Relaxed point defects in MgCd7O8 (P3m1)

Each is one defect in a periodic cell, named by the atoms that it adds and removes. Nearby atoms may have rearranged, and its site needn't be the most stable one. Unless it was free, the lattice is the bulk crystal's, which may come from another functional.

O in place of one Cd atom (Cd41Mg6O49, charge -4), loosely relaxed in r2SCAN:
96
Lattice="0 0 -11.1938 0 -12.4427 0 -10.7757 -6.2214 0" pbc="T T T"
Mg -7.213 -12.507 -11.155
Mg -0.028 -12.443 -11.177
Cd -1.937 -9.325 -11.165
Cd -3.625 -12.617 -11.11
O -3.156 -6.466 -9.605
O -5.378 -14.933 -9.489
O -10.766 -18.657 -9.237
O -7.266 -12.43 -9.216
O -1.752 -3.118 -9.151
O -7.191 -6.201 -9.149
O -9.018 -15.547 -8.981
O -5.384 -9.424 -8.993
O -1.888 -9.366 -8.962
O -9.011 -9.309 -8.994
O -0.057 -6.116 -9.005
O -3.526 -12.557 -8.914
Cd -5.41 -11.569 -8.473
Cd -7.159 -8.219 -8.493
Cd -0.087 -8.226 -8.509
Cd -3.697 -8.117 -8.46
Cd -8.95 -5.24 -8.456
Cd -7.153 -14.531 -8.441
Cd -1.745 -11.452 -8.404
Cd -8.981 -11.405 -8.404
Cd -0.057 -2.018 -8.427
Cd -2.025 -5.197 -8.289
Cd -3.657 -2.341 -8.227
O -3.691 -4.31 -7.052
O -10.701 -14.612 -6.303
O -5.561 -11.411 -6.251
O -7.323 -8.364 -6.276
O -9.243 -17.777 -6.232
O -7.147 -14.386 -6.208
O -8.721 -11.507 -6.197
O -1.635 -11.362 -6.189
O -3.658 -8.025 -6.239
O -0.106 -1.924 -6.201
O -1.638 -5.493 -5.963
O -3.638 -14.255 -5.933
Cd -5.332 -3.281 -5.777
Cd -1.937 -3.261 -5.818
Cd -8.891 -15.66 -5.721
Cd -9.144 -9.404 -5.678
Cd -5.419 -9.266 -5.739
Cd -1.854 -9.196 -5.718
Mg -3.634 -5.995 -5.742
Cd -10.527 -12.568 -5.572
Mg -7.099 -12.469 -5.63
Mg -0.108 -12.46 -5.611
Cd -3.594 -12.163 -5.641
Cd -7.412 -6.312 -5.544
O -5.529 -5.433 -5.406
O -7.143 -12.435 -3.673
O -0.083 -12.443 -3.652
O -3.482 -6.261 -3.717
O -1.741 -3.117 -3.577
O -9.015 -15.595 -3.494
O -9.051 -9.401 -3.451
O -5.425 -9.394 -3.506
O -1.806 -9.357 -3.489
O -5.435 -15.536 -3.444
O -3.597 -12.281 -3.412
O -10.609 -12.52 -3.339
O -7.379 -6.307 -3.25
Cd -3.582 -14.461 -3.169
Cd -5.39 -5.284 -3.115
Cd -1.724 -5.227 -3.074
Cd -3.634 -8.256 -2.983
Cd -7.22 -14.491 -2.912
Cd -9.14 -17.64 -2.761
Cd -7.221 -8.391 -2.806
Cd -0.037 -2.032 -2.843
Cd -8.846 -11.446 -2.728
Cd -5.446 -11.439 -2.721
Cd -1.766 -11.397 -2.712
Cd -0.026 -8.36 -2.745
O -5.216 -5.317 -0.852
O -3.546 -2.077 -0.933
O -3.66 -8.207 -0.771
O -1.921 -5.251 -0.849
O -7.273 -14.346 -0.701
O -9.165 -17.699 -0.552
O -7.198 -8.358 -0.599
O -0.012 -1.885 -0.626
O -5.542 -11.555 -0.51
O -8.859 -11.501 -0.521
O -1.71 -11.498 -0.502
O -0.058 -8.319 -0.533
Cd -5.38 -3.183 -0.305
Mg -3.557 -6.25 -0.243
Cd -7.112 -6.174 -0.115
Cd -1.834 -3.16 -0.133
Cd -8.952 -15.566 -0.002
Cd -5.361 -9.387 -0.015
Cd -9.06 -9.343 -0.003
Cd -0.114 -6.16 -0.014

O in place of one Cd atom (Cd41Mg6O49, charge +1, atomic moments summing to 0.9 μB), loosely relaxed in r2SCAN:
96
Lattice="0 0 -11.1938 0 -12.4427 0 -10.7757 -6.2214 0" pbc="T T T"
Mg -3.59 -6.221 -11.177
Cd -10.769 -12.427 -11.143
Cd -1.81 -9.345 -11.141
O -7.168 -12.515 -9.289
O -10.704 -6.195 -9.287
O -3.571 -6.231 -9.225
O -5.447 -15.563 -9.084
O -7.204 -6.161 -9.084
O -8.92 -15.587 -9.046
O -3.597 -12.437 -9.034
O -5.353 -9.352 -9.04
O -8.987 -9.327 -9.034
O -1.758 -3.129 -9.042
O -10.739 -12.494 -8.888
O -1.732 -9.334 -8.886
Cd -1.727 -11.494 -8.47
Cd -8.866 -11.418 -8.471
Cd -7.164 -8.255 -8.483
Cd -5.344 -5.207 -8.459
Cd -3.612 -2.109 -8.484
Cd -10.673 -14.574 -8.364
Cd -5.454 -11.451 -8.434
Cd -3.585 -8.251 -8.415
Cd -10.769 -8.21 -8.435
Cd -1.827 -5.21 -8.415
Cd -9.011 -17.635 -8.292
Cd -7.192 -14.482 -8.293
O -7.124 -8.268 -6.266
O -3.582 -2.143 -6.266
O -6.969 -14.207 -6.168
O -1.66 -11.555 -6.241
O -8.781 -11.451 -6.242
O -5.487 -11.423 -6.208
O -3.471 -8.152 -6.187
O -9.14 -5.529 -6.168
O -1.855 -5.36 -6.186
O -5.161 -5.315 -6.227
O -0.034 -1.974 -6.208
O -10.492 -14.684 -5.742
Cd -3.623 -12.482 -5.695
Cd -8.963 -9.288 -5.696
Cd -5.31 -9.304 -5.663
Cd -7.13 -6.145 -5.686
Cd -5.428 -3.191 -5.69
Cd -1.778 -3.193 -5.659
Mg -7.134 -12.352 -5.611
Cd -10.661 -12.292 -5.611
Cd -1.875 -9.507 -5.612
Mg -3.527 -6.257 -5.596
Mg -0.055 -0.086 -5.609
O -9.31 -15.373 -5.35
O -9.198 -15.427 -3.894
O -7.232 -12.369 -3.655
O -0.088 -12.434 -3.654
O -3.561 -6.238 -3.638
O -5.465 -15.593 -3.455
O -3.628 -12.425 -3.469
O -9.015 -9.308 -3.471
O -7.186 -6.131 -3.452
O -10.768 -12.362 -3.419
O -1.866 -9.377 -3.42
O -5.384 -9.306 -3.443
O -1.813 -3.126 -3.439
Cd -9.074 -17.653 -3.004
Cd -7.204 -14.417 -3.006
Cd -3.642 -14.524 -2.876
Cd -7.204 -8.246 -2.878
Cd -5.443 -11.398 -2.835
Cd -3.621 -8.236 -2.755
Cd -0.18 -8.192 -2.806
Cd -5.31 -5.225 -2.806
Cd -1.857 -5.188 -2.757
Cd -0.032 -2.024 -2.832
Cd -1.815 -11.46 -2.744
Cd -8.939 -11.36 -2.747
O -9.146 -17.661 -0.78
O -7.238 -14.356 -0.781
O -3.614 -14.528 -0.662
O -7.188 -8.272 -0.663
O -10.768 -14.524 -0.638
O -5.555 -11.497 -0.619
O -5.233 -5.275 -0.591
O -0.005 -1.882 -0.616
O -8.857 -11.488 -0.536
O -1.665 -11.471 -0.534
O -3.567 -8.14 -0.538
O -1.916 -5.286 -0.54
Cd -8.929 -15.583 -0.055
Cd -5.471 -15.556 -0.103
Mg -7.194 -12.48 -0.05
Cd -3.623 -12.425 -0.056
Cd -5.381 -9.352 -0.065
Cd -9.013 -9.316 -0.057
Cd -7.223 -6.149 -0.105
Cd -1.773 -3.109 -0.066
Mg -10.749 -18.636 -0.048

O in place of one Cd atom (Cd41Mg6O49, charge -1, atomic moments summing to 0.9 μB), relaxed in r2SCAN:
96
Lattice="0 0 -11.1938 0 -12.4427 0 -10.7757 -6.2214 0" pbc="T T T"
Cd -5.334 -9.314 -11.182
Mg -3.566 -6.208 -11.186
O -8.945 -15.467 -9.346
O -7.197 -12.418 -9.269
O -0.049 -12.432 -9.243
O -3.551 -6.216 -9.241
O -5.467 -15.526 -9.028
O -10.744 -12.443 -9.023
O -3.625 -12.42 -9.04
O -9.023 -9.298 -8.999
O -5.357 -9.311 -8.966
O -1.78 -9.331 -9.016
O -7.154 -6.165 -9.026
O -1.809 -3.121 -9.008
Cd -9.011 -17.538 -8.82
Cd -7.194 -8.258 -8.452
Cd -5.296 -5.169 -8.467
Cd -10.681 -14.561 -8.367
Cd -3.639 -14.513 -8.422
Cd -8.926 -11.407 -8.423
Cd -5.466 -11.432 -8.414
Cd -1.798 -11.418 -8.409
Cd -3.547 -8.226 -8.392
Cd -1.793 -5.221 -8.401
Cd -0.042 -1.997 -8.402
Cd -7.296 -14.45 -8.349
O -9.527 -17.771 -6.501
O -6.997 -14.138 -6.256
O -10.767 -14.567 -6.214
O -1.82 -11.506 -6.19
O -8.819 -11.385 -6.206
O -5.553 -11.368 -6.202
O -7.204 -8.224 -6.228
O -3.589 -8.074 -6.18
O -1.838 -5.293 -6.188
O -5.066 -5.204 -6.246
O -3.569 -2.087 -6.216
O -0.056 -1.905 -6.181
Cd -5.493 -15.533 -5.716
Cd -10.66 -12.501 -5.697
Cd -5.339 -9.281 -5.653
Cd -1.802 -9.342 -5.692
O -8.667 -17.345 -5.557
Mg -0.29 -12.516 -5.559
Cd -3.738 -12.444 -5.634
Mg -7.182 -12.339 -5.626
Cd -9.031 -9.279 -5.631
Mg -3.478 -6.192 -5.599
Cd -1.79 -3.184 -5.637
Cd -6.777 -6.26 -5.508
O -7.18 -12.344 -3.672
O -0.062 -12.451 -3.647
O -3.585 -6.19 -3.648
O -10.753 -12.405 -3.473
O -1.854 -9.342 -3.469
O -5.393 -3.129 -3.488
O -3.62 -12.41 -3.412
O -9.016 -9.301 -3.412
O -5.358 -9.298 -3.432
O -1.778 -3.13 -3.418
O -7.107 -6.221 -3.344
Cd -10.766 -14.535 -3.009
Cd -7.159 -14.405 -2.972
Cd -3.599 -14.517 -2.864
Cd -9.029 -5.268 -2.876
O -8.923 -15.586 -2.755
Cd -8.947 -11.409 -2.804
Cd -5.438 -11.381 -2.788
Cd -1.79 -11.396 -2.79
Cd -7.184 -8.33 -2.77
Cd -3.578 -8.205 -2.8
Cd -1.803 -5.227 -2.806
Cd -0.029 -2.015 -2.772
Cd -5.281 -5.152 -2.737
O -3.604 -14.517 -0.652
O -7.101 -14.228 -0.702
O -0.11 -8.23 -0.745
O -1.681 -11.485 -0.581
O -8.839 -11.448 -0.59
O -5.532 -11.425 -0.575
O -7.184 -8.298 -0.565
O -3.6 -8.099 -0.584
O -9.142 -5.347 -0.554
O -1.936 -5.262 -0.593
O -0.042 -1.913 -0.562
O -5.212 -5.232 -0.53
Cd -8.955 -15.491 -0.408
Cd -3.624 -12.419 -0.061
Cd -7.164 -6.163 -0.094
Cd -5.478 -15.501 -0.044
Mg -0.044 -12.453 -0.011
Cd -10.762 -12.427 -0.04
Mg -7.179 -12.399 -0.021
Cd -9.036 -9.325 -0.023
Cd -1.811 -9.328 -0.035
Cd -1.811 -3.138 -0.031

O in place of one Cd atom (Cd41Mg6O49, charge -3, atomic moments summing to 0.9 μB), relaxed in r2SCAN:
96
Lattice="0 0 -11.1938 0 -12.4427 0 -10.7757 -6.2214 0" pbc="T T T"
Mg -7.212 -12.49 -11.183
Mg -0.017 -12.444 -11.188
Cd -1.915 -9.325 -11.177
O -3.211 -6.447 -9.562
O -5.479 -15.309 -9.274
O -7.243 -12.446 -9.239
O -0.026 -12.445 -9.245
O -7.231 -6.216 -9.098
O -1.757 -3.144 -9.054
O -9.069 -15.536 -9.023
O -3.578 -12.567 -9.003
O -5.394 -9.429 -9.017
O -1.914 -9.397 -8.972
O -9.017 -9.33 -9.027
O -0.05 -6.136 -8.995
Cd -5.418 -11.55 -8.458
Cd -7.171 -8.247 -8.504
Cd -0.125 -8.249 -8.504
Cd -3.708 -8.144 -8.46
Cd -8.995 -5.212 -8.476
Cd -7.23 -14.514 -8.429
Cd -1.795 -11.489 -8.408
Cd -8.965 -11.418 -8.425
Cd -0.025 -2.016 -8.414
Cd -2.007 -5.232 -8.307
Cd -3.675 -2.308 -8.315
O -3.766 -4.463 -6.996
O -10.722 -14.581 -6.29
O -7.281 -8.355 -6.281
O -9.238 -17.734 -6.245
O -7.162 -14.362 -6.193
O -8.723 -11.486 -6.212
O -5.536 -11.433 -6.231
O -1.652 -11.401 -6.19
O -3.635 -8.038 -6.233
O -0.067 -1.911 -6.19
O -3.597 -14.3 -6.092
O -1.657 -5.397 -6.035
Cd -5.341 -3.201 -5.784
Cd -1.892 -3.201 -5.779
Cd -8.907 -15.628 -5.693
Cd -9.101 -9.384 -5.664
Cd -5.396 -9.283 -5.731
Cd -1.851 -9.241 -5.724
Cd -7.38 -6.273 -5.66
Mg -3.604 -6.051 -5.705
Cd -10.547 -12.527 -5.614
Mg -7.111 -12.453 -5.622
Mg -0.081 -12.446 -5.613
Cd -3.593 -12.229 -5.601
O -5.483 -5.364 -5.472
O -7.16 -12.432 -3.665
O -0.049 -12.438 -3.655
O -3.484 -6.241 -3.707
O -8.994 -15.585 -3.466
O -5.417 -15.512 -3.494
O -5.406 -9.374 -3.503
O -1.806 -9.349 -3.497
O -1.755 -3.099 -3.548
O -10.651 -12.486 -3.396
O -3.59 -12.34 -3.379
O -9.035 -9.38 -3.438
O -7.335 -6.28 -3.385
Cd -5.385 -5.248 -3.115
Cd -3.583 -14.498 -3.003
Cd -3.617 -8.243 -2.957
Cd -1.743 -5.201 -3.001
Cd -7.195 -14.483 -2.881
Cd -9.089 -17.651 -2.771
Cd -5.448 -11.426 -2.761
Cd -1.746 -11.393 -2.755
Cd -7.203 -8.345 -2.83
Cd -0.02 -8.334 -2.785
Cd -0.027 -2.02 -2.836
Cd -8.874 -11.44 -2.747
O -5.22 -5.315 -0.859
O -3.645 -8.193 -0.751
O -1.922 -5.242 -0.794
O -3.577 -2.111 -0.79
O -7.236 -14.354 -0.67
O -9.141 -17.714 -0.564
O -5.551 -11.533 -0.551
O -7.193 -8.322 -0.624
O -0.053 -8.307 -0.575
O -0.026 -1.897 -0.614
O -8.864 -11.502 -0.539
O -1.681 -11.486 -0.545
Mg -3.566 -6.243 -0.214
Cd -5.407 -3.216 -0.172
Cd -7.093 -6.16 -0.054
Cd -1.811 -3.161 -0.059
Cd -8.958 -15.568 -0.039
Cd -3.607 -12.531 -0.01
Cd -5.366 -9.372 -0.04
Cd -9.04 -9.337 -0.038
Cd -0.095 -6.17 -0.005

Mg in place of one O atom (Cd42Mg7O47, charge +2), loosely relaxed in r2SCAN:
96
Lattice="0 0 -11.1938 0 -12.4427 0 -10.7757 -6.2214 0" pbc="T T T"
Cd -8.872 -15.597 -11.168
Mg -7.268 -12.394 -11.165
Mg -3.593 -6.317 -11.164
Cd -7.166 -6.115 -11.176
Cd -1.816 -9.509 -11.144
Cd -9.139 -9.261 -11.144
Mg -1.806 -1.046 -10.493
O -3.218 -12.498 -9.257
O -1.659 -2.766 -9.259
O -7.08 -12.397 -9.217
O -3.514 -6.15 -9.216
O -5.368 -15.54 -9.045
O -5.307 -9.381 -9.001
O -7.298 -6.162 -8.954
O -0.007 -6.137 -9
O -8.971 -15.68 -8.946
O -1.771 -9.513 -8.931
O -9.113 -9.217 -8.931
Cd -7.194 -14.469 -8.457
Cd -5.19 -11.513 -8.473
Cd -8.883 -11.362 -8.464
Cd -7.155 -8.315 -8.477
Cd -0.002 -8.275 -8.478
Cd -3.5 -8.227 -8.462
Cd -5.368 -5.213 -8.459
Cd -1.794 -4.968 -8.471
Cd -9.238 -17.775 -8.29
Cd -3.606 -2.084 -8.333
Cd -1.424 -11.542 -8.18
Cd -10.703 -7.906 -8.184
O -8.794 -11.473 -6.254
O -5.459 -11.502 -6.254
O -7.164 -8.305 -6.272
O 0 -8.276 -6.274
O -3.556 -8.098 -6.254
O -1.916 -5.199 -6.252
O -7.125 -14.338 -6.242
O -5.209 -5.221 -6.244
O -3.569 -2.061 -6.156
O -9.128 -5.269 -5.994
O -1.623 -11.5 -5.913
O -10.768 -8.096 -5.912
Cd -8.926 -15.499 -5.722
Cd -10.736 -12.387 -5.734
Mg -7.155 -12.434 -5.688
Cd -5.315 -9.326 -5.734
Cd -7.113 -6.202 -5.719
Mg -3.573 -6.198 -5.688
Cd -8.947 -9.371 -5.638
Cd -1.813 -9.283 -5.633
Cd -5.421 -3.129 -5.583
Cd -3.602 -12.416 -5.52
Cd -1.773 -3.132 -5.525
Mg -10.738 -6.2 -5.288
O -7.227 -12.437 -3.727
O -3.611 -6.259 -3.727
O -8.918 -15.426 -3.499
O -10.705 -12.447 -3.502
O -5.35 -9.267 -3.502
O -7.045 -6.228 -3.495
O -8.939 -9.371 -3.397
O -1.809 -9.279 -3.394
O -5.387 -15.551 -3.34
O -3.7 -12.425 -3.256
O -1.831 -3.211 -3.263
O -10.729 -6.196 -3.18
Cd -8.745 -17.488 -3.016
Cd -5.576 -11.32 -2.942
Cd -1.893 -11.339 -2.888
Cd -10.763 -8.415 -2.889
Cd -1.817 -5.386 -2.943
Cd -10.742 -14.511 -2.791
Cd -7.15 -14.389 -2.773
Cd -8.922 -11.458 -2.758
Cd -7.161 -8.27 -2.8
Cd -3.605 -8.214 -2.756
Cd -5.262 -5.215 -2.773
Cd -3.594 -2.079 -2.71
Mg -10.649 -6.148 -1.052
O -9.005 -5.201 -0.768
O -5.765 -11.344 -0.701
O -1.93 -5.545 -0.702
O 0 -8.449 -0.573
O -7.312 -8.226 -0.581
O -7.13 -14.306 -0.539
O -1.68 -11.727 -0.52
O -8.927 -11.426 -0.518
O -3.579 -8.238 -0.517
O -5.179 -5.243 -0.539
O -0.216 -1.811 -0.515
O -3.344 -1.936 -0.439
Cd -3.902 -12.187 -0.296
Cd -1.72 -3.513 -0.286
Cd -5.304 -3.061 -0.051
Cd -10.747 -12.564 -0.009
Cd -5.473 -9.249 -0.011

Mg in place of one O atom (Cd42Mg7O47, charge +4), loosely relaxed in r2SCAN:
96
Lattice="0 0 -11.1938 0 -12.4427 0 -10.7757 -6.2214 0" pbc="T T T"
Cd -10.742 -12.543 -11.178
Cd -5.457 -9.253 -11.179
Mg -1.84 -13.498 -10.509
O -3.217 -12.522 -9.268
O -7.069 -12.401 -9.266
O -3.499 -6.149 -9.266
O -1.685 -2.747 -9.27
O -8.962 -15.584 -9.034
O -5.283 -9.392 -8.974
O -1.774 -9.434 -9.029
O -9.056 -9.264 -9.03
O -7.205 -6.189 -9.031
O 0 -6.095 -8.972
O -5.373 -3.104 -9.025
Cd -7.168 -14.426 -8.468
Cd -5.238 -11.521 -8.498
Cd -8.837 -11.398 -8.48
Cd -7.149 -8.321 -8.505
Cd -3.514 -8.181 -8.479
Cd -0.006 -8.249 -8.51
Cd -5.302 -5.218 -8.47
Cd -1.826 -5.003 -8.491
Cd -3.627 -14.529 -8.311
Cd -8.726 -17.477 -8.091
Cd -2.011 -11.251 -7.975
Cd -10.753 -8.56 -7.983
O -7.142 -14.345 -6.257
O -8.789 -11.457 -6.272
O -5.448 -11.522 -6.278
O -7.185 -8.308 -6.306
O -0.008 -8.295 -6.309
O -3.538 -8.108 -6.271
O -5.216 -5.24 -6.259
O -1.922 -5.185 -6.274
O -3.558 -2.054 -6.141
O -9.115 -5.265 -5.968
O -1.651 -11.499 -5.868
O -0.004 -1.907 -5.874
Cd -10.737 -12.385 -5.794
Cd -5.315 -9.333 -5.797
Mg -7.156 -12.438 -5.699
Mg -3.571 -6.204 -5.697
Cd -8.947 -15.432 -5.632
Cd -7.061 -6.257 -5.634
Cd -5.432 -3.14 -5.627
Cd -8.876 -9.399 -5.522
Cd -1.798 -9.21 -5.522
Cd -3.666 -12.452 -5.41
Cd -1.838 -3.171 -5.419
Mg -10.739 -6.206 -5.293
O -7.23 -12.44 -3.746
O -3.609 -6.262 -3.744
O -10.707 -12.455 -3.575
O -5.365 -9.263 -3.577
O -8.928 -15.423 -3.443
O -7.042 -6.235 -3.444
O -5.39 -3.112 -3.402
O -8.934 -9.375 -3.32
O -1.811 -9.269 -3.319
O -3.72 -12.415 -3.164
O -10.734 -6.202 -3.2
O -1.84 -3.228 -3.179
Cd -8.748 -5.05 -3.011
Cd -5.619 -11.286 -2.946
Cd -1.885 -11.342 -2.894
Cd -10.768 -8.411 -2.883
Cd -1.808 -5.431 -2.943
Cd -10.743 -14.472 -2.752
Cd -7.125 -14.386 -2.788
Cd -8.94 -11.496 -2.77
Cd -7.131 -8.283 -2.757
Cd -3.651 -8.215 -2.77
Cd -5.241 -5.197 -2.785
Cd -3.633 -2.097 -2.698
Mg -10.653 -6.151 -1.057
O -9.016 -5.208 -0.766
O -5.757 -11.328 -0.707
O -1.913 -5.543 -0.706
O -10.773 -14.641 -0.55
O -7.101 -14.305 -0.565
O -7.29 -8.232 -0.555
O -5.164 -5.223 -0.561
O -1.672 -11.731 -0.508
O -8.924 -11.445 -0.545
O -3.595 -8.23 -0.545
O -0.22 -1.804 -0.504
Cd -3.886 -12.189 -0.411
Cd -1.723 -3.498 -0.38
O -3.355 -1.939 -0.433
Cd -8.857 -15.582 -0.064
Cd -7.148 -6.104 -0.061
Mg -7.258 -12.396 -0.014
Cd -1.826 -9.497 -0.046
Cd -9.135 -9.277 -0.046
Mg -3.588 -6.312 -0.014
Cd -5.305 -3.063 -0.033

Cd in place of one O atom (Cd43Mg6O47, charge +2), relaxed in r2SCAN:
96
Lattice="0 0 -11.1938 0 -12.4427 0 -10.7757 -6.2214 0" pbc="T T T"
Cd -1.853 -9.339 -11.098
Mg -3.64 -6.197 -11.096
Cd -0.026 -6.174 -11.102
O -7.176 -12.439 -9.329
O 0 -0.01 -9.329
O -3.662 -12.465 -9.155
O -9.001 -9.263 -9.157
O -3.705 -6.158 -9.126
O -5.481 -15.58 -9.035
O -9.053 -15.511 -9.007
O -5.381 -9.325 -8.973
O -7.211 -6.13 -9.023
O -1.799 -3.121 -8.97
O -10.771 -12.366 -8.86
O -1.861 -9.375 -8.856
Cd -1.804 -11.554 -8.556
Cd -8.856 -11.326 -8.555
Cd -3.653 -14.526 -8.471
Cd -7.21 -8.243 -8.475
Cd -9.09 -17.621 -8.446
Cd -7.242 -14.428 -8.448
Cd -5.443 -11.441 -8.435
Cd -10.773 -8.229 -8.433
Cd -1.901 -5.201 -8.352
Cd -0.06 -8.26 -8.341
Cd -3.634 -8.195 -8.347
Cd -5.452 -5.146 -8.233
O -1.677 -11.747 -6.317
O -8.627 -11.334 -6.316
O -7.09 -8.143 -6.25
O -9.17 -17.647 -6.208
O -7.261 -14.338 -6.209
O -5.473 -11.478 -6.199
O -10.755 -8.184 -6.197
O -3.675 -2.232 -6.243
O -3.444 -8.073 -6.078
O -0.273 -8.137 -6.068
O -1.916 -5.424 -6.082
Cd -10.496 -12.191 -5.893
Cd -1.873 -9.699 -5.897
Cd -4.177 -5.883 -5.79
Cd -9.111 -15.476 -5.663
Cd -5.318 -9.319 -5.674
Cd -7.155 -6.009 -5.743
Cd -5.559 -3.24 -5.742
Cd -1.769 -3.18 -5.678
Cd -3.638 -12.567 -5.641
Mg -7.126 -12.426 -5.629
Cd -8.893 -9.226 -5.635
Mg -10.759 -6.278 -5.626
Mg -1.914 -7.192 -4.807
O -7.299 -12.448 -3.676
O -0.052 -12.34 -3.673
O -1.877 -9.057 -3.678
O -3.454 -6.302 -3.679
O -0.281 -6.287 -3.676
O -8.995 -15.543 -3.46
O -5.421 -9.323 -3.47
O -7.132 -6.17 -3.532
O -5.408 -3.185 -3.534
O -1.819 -3.089 -3.474
O -3.601 -12.335 -3.43
O -9.077 -9.377 -3.425
Cd -7.169 -14.491 -2.869
Cd -3.644 -14.473 -2.903
Cd -9.127 -11.509 -2.893
Cd -5.532 -11.422 -2.875
Cd -1.781 -11.226 -2.892
Cd -7.248 -8.271 -2.892
Cd -8.993 -5.207 -2.867
Cd -0.059 -1.941 -2.874
Cd -5.287 -5.245 -2.786
Cd -10.756 -14.527 -2.747
Cd -3.718 -8.296 -2.646
Cd -1.862 -5.075 -2.646
O -3.628 -14.532 -0.693
O -7.215 -14.357 -0.65
O -8.918 -11.512 -0.668
O -5.585 -11.462 -0.658
O -1.676 -11.411 -0.666
O -7.193 -8.259 -0.682
O -0.054 -1.877 -0.657
O -9.134 -17.681 -0.647
O -0.06 -8.265 -0.571
O -5.244 -5.272 -0.606
O -3.617 -8.114 -0.47
O -1.969 -5.257 -0.471
Cd -3.631 -12.399 -0.19
Cd -9.044 -9.326 -0.191
Cd -5.449 -15.565 -0.057
Mg -7.223 -12.443 -0.095
Mg -0.021 -12.411 -0.095
Cd -8.976 -15.556 -0.044
Cd -5.429 -9.358 -0.003
Cd -7.207 -6.163 -0.047
Cd -1.798 -3.065 -0.001

Cd in place of one O atom (Cd43Mg6O47, charge +4), loosely relaxed in r2SCAN:
96
Lattice="0 0 -11.1938 0 -12.4427 0 -10.7757 -6.2214 0" pbc="T T T"
Mg -0.026 -12.427 -11.187
Mg -3.588 -6.256 -11.184
Mg -7.184 -12.447 -11.082
O -0.027 -12.331 -9.233
O -2.101 -9.507 -9.165
Cd -0.314 -8.476 -9.243
O -3.51 -6.301 -9.23
O -7.317 -12.522 -9.091
O -9.027 -9.08 -9.126
O -5.193 -3.275 -9.131
O -3.686 -12.503 -9.034
O -5.489 -9.385 -9.035
O -7.195 -6.049 -9.029
O -1.652 -3.21 -9.023
O -9.019 -15.36 -8.823
O -10.623 -12.573 -8.828
Cd -6.879 -14.621 -8.668
Cd -8.913 -11.093 -8.673
Cd -7.174 -8.148 -8.485
Cd -3.46 -2.14 -8.485
Cd -9.054 -17.561 -8.421
Cd -5.482 -11.46 -8.403
Cd -1.857 -11.517 -8.403
Cd -3.723 -8.292 -8.402
Cd -5.252 -5.31 -8.392
Cd -1.773 -5.287 -8.42
Cd -0.047 -1.89 -8.393
Cd -9.169 -13.583 -7.402
O -3.656 -14.534 -6.284
O -7.347 -14.335 -6.268
O -8.908 -11.636 -6.265
O -7.23 -8.341 -6.284
O -9.137 -17.699 -6.2
O -5.566 -11.507 -6.189
O -1.659 -11.493 -6.18
O -3.594 -8.132 -6.181
O -5.255 -5.29 -6.179
O -1.934 -5.286 -6.199
O -0.024 -1.906 -6.181
Cd -3.644 -12.453 -5.671
Cd -5.42 -9.369 -5.673
Cd -9.036 -9.34 -5.676
Cd -7.18 -6.259 -5.68
Cd -5.421 -3.155 -5.669
Cd -1.825 -3.088 -5.686
Mg -3.59 -6.222 -5.598
Mg -0.001 -0.001 -5.599
Mg -7.159 -12.426 -5.526
Cd -2.146 -9.535 -5.491
Cd -8.601 -15.858 -5.296
Cd -0.077 -5.734 -5.282
O -10.753 -6.22 -3.657
O -3.576 -6.202 -3.657
O -7.205 -12.453 -3.591
O -5.486 -15.556 -3.473
O -3.629 -12.432 -3.471
O -9.034 -9.413 -3.478
O -5.398 -9.367 -3.473
O -7.237 -6.174 -3.479
O -1.782 -3.182 -3.485
O -1.826 -9.348 -3.351
O -8.968 -15.547 -3.215
O -10.764 -12.435 -3.202
Cd -7.217 -8.291 -2.921
Cd -5.371 -5.227 -2.866
Cd -3.602 -2.101 -2.92
Cd -0.032 -2.038 -2.865
Cd -1.763 -11.523 -2.84
Cd -5.428 -11.427 -2.762
Cd -3.679 -8.206 -2.839
Cd -7.142 -14.411 -2.652
Cd -8.866 -11.414 -2.65
Cd -0.048 -8.325 -2.656
Cd -9.056 -5.282 -2.691
Cd -1.922 -5.196 -2.686
O -7.176 -8.256 -0.718
O -5.208 -5.328 -0.653
O -3.547 -2.098 -0.718
O -0.033 -1.854 -0.651
O -1.684 -11.567 -0.635
O -3.669 -8.123 -0.633
O -9.124 -17.695 -0.489
O -5.572 -11.518 -0.54
O -1.92 -5.285 -0.485
O -7.139 -14.366 -0.417
O -8.822 -11.444 -0.415
O -0.062 -8.341 -0.379
Cd -2.06 -9.489 -0.258
Cd -9.024 -9.213 -0.154
Cd -5.307 -3.212 -0.158
Cd -3.632 -12.468 -0.059
Cd -10.759 -12.354 -0.055
Cd -5.422 -9.362 -0.06
Cd -7.145 -6.184 -0.053
Cd -8.888 -15.596 -0.044
Cd -1.739 -3.105 -0.046
